Relaxed structures: amorphous Sn70Ga15In15 oxide

A learned potential made each cell by melting and quenching, and DFT then relaxed it at 0 K.

A cell of the glass, with its volume free (Ga5In5O63Sn24), relaxed in r2SCAN+rVV10:
97
Lattice="10.6683 0 0 0 10.6683 0 0 0 10.6683" pbc="T T T"
O 4.761 0.618 0.411
Sn 2.683 0.967 0.436
In 5.12 9.025 0.407
O 7.149 1.64 0.454
O 9.102 6.651 0.555
O 9.813 1.885 0.812
O 3.137 8.747 0.844
Sn 8.397 3.27 0.907
O 1.087 7.416 1.078
O 9.286 9.665 1.096
O 3.381 2.632 1.369
Sn 5.383 2.62 1.492
O 6.668 4.167 1.499
Sn 0.037 5.739 1.458
Sn 3.023 6.767 1.494
Sn 8.048 8.203 1.616
O 1.956 4.996 1.767
O 6.471 9.557 1.868
O 4.943 6.953 1.973
In 10.666 0.441 2.113
O 2.097 0.253 2.294
O 9.381 4.394 2.256
O 7.64 6.665 2.863
O 0.816 2.655 2.991
O 4.531 4.162 2.959
Sn 5.933 5.574 3.034
Sn 2.554 3.599 3.11
O 6.161 1.76 3.247
O 10.459 6.552 3.307
O 10.597 9.257 3.426
O 9.138 1.206 3.524
O 2.577 6.983 3.483
Sn 6.307 10.421 3.626
O 7.897 9.276 3.977
O 4.456 9.843 4.046
Sn 8.925 5.527 4.075
Ga 0.965 7.817 4.069
O 3.29 2.043 4.22
O 7.232 4.354 4.176
Sn 2.513 0.19 4.342
Ga 10.354 2.427 4.464
In 3.954 7.899 4.737
Sn 9.493 10.263 4.724
O 10.302 4.282 4.941
O 5.556 6.541 4.888
O 0.574 0.801 4.992
O 2.081 9.053 4.962
Sn 6.868 2.624 5.1
O 2.445 4.381 5.139
O 6.747 0.584 5.486
O 8.51 6.552 5.698
O 8.774 2.348 5.853
O 0.601 7.086 5.959
O 5.197 3.037 6.108
Sn 3.197 2.698 6.166
O 3.305 0.632 6.287
Sn 0.888 5.003 6.352
Sn 6.779 6.451 6.602
O 9.24 9.766 6.633
O 3.66 8.14 6.794
O 1.25 2.743 6.926
O 7.187 4.245 7.027
O 6.747 8.448 7.237
Sn 7.24 10.462 7.255
Sn 0.231 8.488 7.393
O 1.261 10.161 7.481
O 10.012 4.71 7.675
O 5.061 5.831 7.678
Sn 8.775 3.074 7.787
Sn 3.639 9.934 7.751
O 2.069 5.541 7.865
Sn 5.469 3.879 8.049
O 5.414 0.176 8.134
O 7.226 1.783 8.127
O 3.547 3.335 8.063
Sn 1.139 1.303 8.364
Sn 3.468 6.922 8.441
O 9.837 1.483 8.543
O 7.547 6.292 8.546
O 9.601 7.821 8.741
O 1.678 8.014 8.862
Ga 7.595 8.117 8.968
O 2.938 0.568 9.091
O 7.779 9.998 9.13
O 4.393 8.581 9.15
Sn 9.354 5.818 9.316
Ga 5.938 1.294 9.587
In 2.207 4.283 9.632
O 8.475 3.955 9.691
O 5.373 3.071 9.883
O 1.544 2.4 10.06
O 0.318 5.068 10.241
O 3.402 5.918 10.243
In 9.034 0.429 10.265
O 6.86 7.936 10.648
Ga 1.483 8.758 10.56
O 0.885 10.512 10.608

A cell of the glass, with its volume free (Ga5In5O63Sn24), relaxed in r2SCAN+rVV10:
97
Lattice="10.7518 0 0 0 10.7518 0 0 0 10.7518" pbc="T T T"
O 4.803 0.996 0.16
O 9.576 9.248 0.178
O 4.379 9.381 0.348
Sn 1.229 2.718 0.694
O 3.251 3.471 0.697
Sn 0.616 8.358 0.653
O 6.597 7.289 0.841
O 7.316 10.134 0.828
O 2.085 0.851 0.851
O 0.264 4.5 0.903
Sn 4.481 7.476 0.92
O 8.126 4.441 1.228
O 2.514 7.701 1.473
Sn 5.477 10.511 1.689
Ga 9.708 5.558 1.771
Sn 7.776 2.604 1.971
O 5.528 3.137 1.966
Sn 9.098 10.247 1.992
O 0.09 7.068 2.1
O 9.333 1.429 2.217
O 0.347 9.827 2.206
Sn 3.893 4.376 2.325
O 4.786 6.105 2.339
O 5.234 8.721 2.674
O 6.712 0.948 2.751
O 1.306 2.437 2.788
O 8.392 6.417 2.872
In 1.949 0.297 3.019
O 4.091 0.64 3.027
O 2.095 5.027 2.965
Sn 6.778 7.532 2.959
O 9.755 4.359 3.272
Sn 1.763 7.013 3.264
O 8.133 9.064 3.376
Sn 5.41 1.991 3.9
O 7.221 3.275 3.851
Sn 0.749 3.875 4.11
O 2.082 8.801 4.116
O 4.207 3.62 4.16
Sn 8.055 4.993 4.251
O 0.49 6.117 4.656
O 6.608 6.423 4.684
O 3.431 6.577 4.743
O 9.344 0.105 4.952
O 1.711 0.856 5.094
Ga 8.401 9.383 5.239
O 10.079 2.961 5.362
Ga 3.18 8.226 5.513
O 6.083 1.325 5.568
O 1.922 3.968 5.746
Sn 3.744 4.871 5.712
Sn 10.659 1.064 5.958
O 6.796 8.985 5.984
O 4.07 9.757 5.97
O 8.571 5.27 6.147
O 9.198 7.972 6.288
Sn 0.076 6.886 6.385
O 5.496 4.399 6.604
O 3.657 2.068 6.687
In 7.171 6.975 6.752
O 1.811 7.779 6.826
Sn 2.763 0.263 6.867
Sn 9.361 3.733 7.199
O 0.781 10.401 7.206
Sn 5.746 2.272 7.251
O 5.026 7.329 7.263
Sn 5.552 9.412 7.554
O 0.012 2.217 7.66
O 7.753 2.582 7.718
O 3.163 5.252 7.673
O 10.74 5.36 7.652
In 2.234 3.215 7.829
O 5.641 0.522 8.225
O 3.599 9.598 8.438
Sn 4.997 5.456 8.537
O 7.011 5.843 8.563
O 2.321 1.175 8.785
O 4.78 3.248 8.799
In 2.55 7.748 8.757
O 6.996 8.662 8.777
O 8.844 0.321 8.967
In 0.222 0.33 9.163
O 9.17 4.007 9.237
Ga 8.639 2.14 9.542
O 1.457 3.789 9.585
Sn 0.032 5.196 9.758
O 4.032 6.8 9.831
O 0.942 6.992 9.837
Ga 7.988 9.689 9.884
O 1.525 9.503 9.982
Sn 3.223 10.745 10.159
O 10.383 1.807 10.504
O 5.612 4.89 10.532
Sn 7.443 5.729 10.553
O 7.217 2.261 10.746
Sn 5.213 2.9 10.706
O 9.314 6.371 10.684

A cell of the glass, with its volume free (Ga5In5O63Sn24), relaxed in r2SCAN+rVV10:
97
Lattice="10.7084 0 0 0 10.7084 0 0 0 10.7084" pbc="T T T"
O 6.394 4.364 0.087
O 7.294 6.985 0.115
Sn 5.404 6.191 0.28
O 8.947 4.038 0.361
Sn 9.125 0.75 1.121
O 0.978 4.415 1.09
Sn 2.324 5.999 1.081
O 0.173 10.179 1.187
O 7.402 1.946 1.345
O 3.905 7.31 1.386
O 6.196 8.78 1.444
O 2.81 9.981 1.36
Sn 4.431 2.045 1.552
O 10.533 2.149 1.687
O 0.844 7.158 1.651
Sn 7.505 3.987 1.845
O 2.549 2.018 2
O 5.98 5.809 2.233
Sn 4.454 9.237 2.161
In 7.553 7.349 2.304
O 5.292 0.529 2.41
O 5.364 3.366 2.661
O 8.618 5.549 2.674
O 8.26 10.627 2.716
In 1.287 0.29 2.755
Sn 1.253 3.376 2.821
O 2.858 4.916 2.803
O 9.396 8.08 3.133
Ga 6.981 1.244 3.181
Sn 10.465 6.386 3.195
O 7.789 3.042 3.609
Sn 4.712 5.05 3.675
O 0.211 4.598 3.954
O 4.702 9.398 4.112
O 2.092 9.623 4.093
O 1.149 1.894 4.157
O 6.976 8.196 4.163
Sn 8.482 9.48 4.415
O 10.282 10.38 4.51
O 4.071 6.797 4.641
O 1.087 7.036 4.633
O 4.008 1.492 4.917
O 6.294 5.356 4.905
O 7.254 0.458 4.957
Ga 7.804 4.217 5.08
Ga 5.434 8.054 5.224
Sn 3.416 10.405 5.341
O 3.666 4.314 5.413
In 0.648 8.851 5.593
In 10.569 1.341 5.654
Sn 2.468 6.045 5.723
O 9.006 2.82 5.949
O 9.288 8.408 6.016
O 6.411 3.178 6.076
O 8.909 5.375 6.141
Sn 4.449 2.646 6.436
O 1.676 10.613 6.515
O 4.234 9.056 6.588
Sn 7.418 1.551 6.675
O 6.372 7.426 6.697
O 0.989 5.129 6.787
Ga 10.188 3.987 6.907
In 5.555 5.516 6.972
O 8.993 0.389 7.099
O 1.663 7.785 7.197
O 5.524 1.004 7.311
Sn 8.316 7.109 7.258
O 0.485 2.264 7.362
O 3.63 6.326 7.44
O 3.137 2.057 7.85
O 4.749 3.922 8.076
Sn 1.624 0.835 8.328
O 7.202 5.604 8.293
Sn 3.499 8.226 8.269
Sn 0.85 6.341 8.446
O 7.813 8.872 8.41
O 9.785 7.044 8.64
O 7.27 2.264 8.725
O 9.742 4.08 8.714
Sn 9.152 10.351 8.904
O 0.377 9.966 9.02
Ga 5.665 1.307 9.163
O 2.835 9.943 9.207
Sn 3.179 3.552 9.313
Sn 7.828 4.096 9.386
O 1.512 4.7 9.365
O 5.044 7.652 9.495
O 1.979 7.415 9.906
O 9.622 1.424 9.956
O 1.684 2.136 9.952
O 5.63 10.463 10.019
Sn 6.71 8.839 10.137
O 4.494 2.272 10.294
Sn 0.001 3.195 10.433
O 3.747 5.02 10.697
Sn 1.486 9.259 10.696
O 8.408 9.903 10.7

A cell of the glass, with its volume free (Ga5In5O63Sn24), relaxed in r2SCAN+rVV10:
97
Lattice="10.7669 0 0 0 10.7669 0 0 0 10.7669" pbc="T T T"
Sn 5.409 5.627 0.053
Ga 3.297 2.922 0.295
O 0.519 7.449 0.354
Sn 9.729 8.718 0.44
O 3.039 9.512 0.601
O 5.957 7.558 0.684
Sn 1.493 0.105 0.846
Sn 7.713 3.008 0.98
O 9.339 1.827 1.108
O 0.507 4.84 1.204
O 1.435 2.154 1.253
O 6.464 4.606 1.415
O 3.688 4.694 1.397
O 2.963 7.209 1.76
O 3.925 2.124 1.874
O 5.652 9.925 1.923
O 8.701 7.526 2.044
O 0.01 9.717 1.97
Sn 10.602 3.104 2.083
O 6.597 2.055 2.387
Sn 2.098 5.503 2.441
Sn 6.861 8.328 2.364
In 3.772 9.157 2.641
O 2.353 0.073 2.716
In 5.146 3.642 2.719
O 8.785 3.856 2.685
O 8.079 10.011 2.913
Sn 2.389 2.011 3.251
O 0.678 6.733 3.329
O 0.092 1.618 3.449
O 1.385 3.828 3.377
O 5.431 7.663 3.543
Ga 9.654 7.121 3.573
Sn 10.062 10.557 3.626
Sn 6.84 0.622 3.746
O 3.822 3.409 4.233
O 6.117 4.985 4.287
O 3.07 6.131 4.339
Sn 7.944 4.163 4.456
O 2.79 8.968 4.458
O 9.973 8.63 4.608
O 9.042 5.829 4.701
O 5.556 10.352 4.773
O 6.936 2.416 4.944
Sn 1.597 7.401 4.97
O 8.569 0.434 5.067
Sn 4.936 6.402 5.093
O 2.695 1.446 5.185
O 0.315 10.685 5.435
Sn 2.292 10.407 5.915
O 9.113 3.57 6.01
Sn 3.482 3.119 6.119
O 0.644 6.31 6.359
Sn 9.555 9.751 6.432
Ga 9.832 5.39 6.49
O 5.199 7.671 6.495
O 1.575 8.622 6.535
O 7.742 8.855 6.548
Sn 8.055 1.816 6.587
O 4.079 5.043 6.747
Sn 5.808 9.61 6.692
O 8.083 6.03 7.139
O 3.921 10.152 7.103
O 1.81 3.661 7.169
O 6.476 0.717 7.33
O 1.702 0.509 7.698
O 9.208 0.572 7.682
O 4.036 2.286 7.781
O 7.052 3.155 7.814
O 9.923 8.45 7.912
Ga 0.904 7.86 8.019
O 9.996 4.878 8.321
Sn 7.821 7.653 8.305
Sn 2.877 5.095 8.392
Sn 1.341 2.246 8.626
Sn 8.029 4.614 8.684
O 6.262 8.829 8.668
Ga 3.143 10.533 8.816
Sn 5.674 1.948 8.864
O 1.423 6.359 8.989
O 2.264 8.835 9.017
O 6.574 5.877 9.213
O 10.343 2.442 9.322
O 4.825 0.259 9.615
O 2.203 3.792 9.765
O 3.826 6.333 9.783
In 9.197 0.827 9.877
O 2.474 1.157 10.044
O 8.927 7.234 9.973
O 4.926 3.481 10.108
O 7.23 1.773 10.177
In 10.448 5.613 10.248
O 0.071 10.252 10.272
O 8.644 4.362 10.571
Sn 2.472 7.698 10.639
In 6.024 9.669 10.563
O 8.143 9.855 10.715

A cell of the glass, with its volume free (Ga6In6O66Sn24), relaxed in r2SCAN+rVV10:
102
Lattice="10.9213 0 0 0 10.9213 0 0 0 10.9213" pbc="T T T"
O 10.017 2.692 0.047
O 1.998 10.917 0.313
O 6.07 2.748 0.707
Sn 9.607 9.921 0.696
O 0.234 8.453 0.84
O 0.305 5.138 0.902
O 8.209 0.517 1.083
O 4.088 1.079 1.062
O 2.482 6.603 1.216
O 5.503 9.243 1.285
O 1.269 2.313 1.478
O 6.071 5.44 1.541
O 8.847 4.265 1.643
Sn 3.778 8.516 1.667
Ga 4.083 5.554 1.798
Ga 0.601 6.855 1.815
O 8.482 8.84 1.963
Sn 10.701 3.469 2.135
Sn 2.034 0.627 2.202
O 10.762 10.856 2.182
Sn 4.979 2.208 2.425
In 6.867 10.195 2.434
Ga 7.348 4.606 2.581
O 4.018 4.019 2.798
O 2.662 9.704 2.838
O 4.345 7.039 2.983
O 10.11 6.393 3.121
O 6.632 3.094 3.336
O 5.713 0.66 3.54
O 3.211 1.698 3.491
O 9.669 2.47 3.48
O 1.465 7.356 3.526
O 1.082 4.132 3.565
Sn 8.681 7.684 3.588
Sn 10.05 0.615 3.98
O 7.6 5.784 3.955
O 6.941 8.687 4.042
O 8.144 0.21 4.144
O 1.118 0.283 4.329
Sn 2.836 3.466 4.398
Sn 1.367 9.143 4.414
O 10.146 9.04 4.492
Ga 3.817 6.837 4.744
Sn 7.021 1.728 4.759
In 0.612 5.761 4.78
O 2.81 5.356 5.131
O 4.949 2.517 5.446
O 2.919 8.318 5.457
O 8.513 7.283 5.71
Sn 8.223 5.207 5.761
O 5.362 7.029 5.794
O 10.213 1.266 6.011
O 7.745 3.182 6.015
O 10.076 4.579 5.977
Sn 6.695 8.656 5.989
O 2.975 0.009 6.12
O 2.043 2.741 6.089
Ga 4.639 0.768 6.368
Sn 1.199 0.854 6.516
O 0.444 6.991 6.459
O 0.756 9.682 6.514
Sn 9.975 8.545 6.578
O 6.558 1.083 6.714
O 5.143 9.809 6.686
O 8.324 9.756 6.727
Sn 5.857 3.211 7.227
Sn 3.241 9.151 7.246
O 4.366 4.624 7.337
O 6.945 5.12 7.29
In 9.818 2.893 7.419
Sn 5.363 6.357 7.727
O 4.244 1.724 7.931
O 6.683 7.979 7.873
In 2.667 3.423 8.039
O 0.762 2.004 8.189
Ga 0.242 6.225 8.19
O 3.715 7.396 8.234
O 9.584 7.49 8.257
In 7.606 10.847 8.348
O 2.36 10.194 8.636
O 8.667 1.673 8.744
O 10.123 4.716 8.688
O 1.85 5.22 8.703
O 5.58 3.311 9.218
O 1.095 7.511 9.348
Sn 7.934 7.582 9.44
O 6.207 6.382 9.627
O 6.351 0.746 9.823
O 2.786 2.579 9.961
Sn 2.76 6.521 9.982
O 8.198 9.46 9.98
O 10.662 10.597 10.013
Sn 4.569 1.667 10.069
O 7.856 3.947 10.079
Sn 1.378 9.339 10.191
In 0.877 1.622 10.323
Sn 6.062 4.66 10.622
Sn 9.589 4.798 10.645
Sn 7.935 1.984 10.657
O 3.234 8.468 10.654
O 4.076 5.196 10.809
O 8.796 6.593 10.874
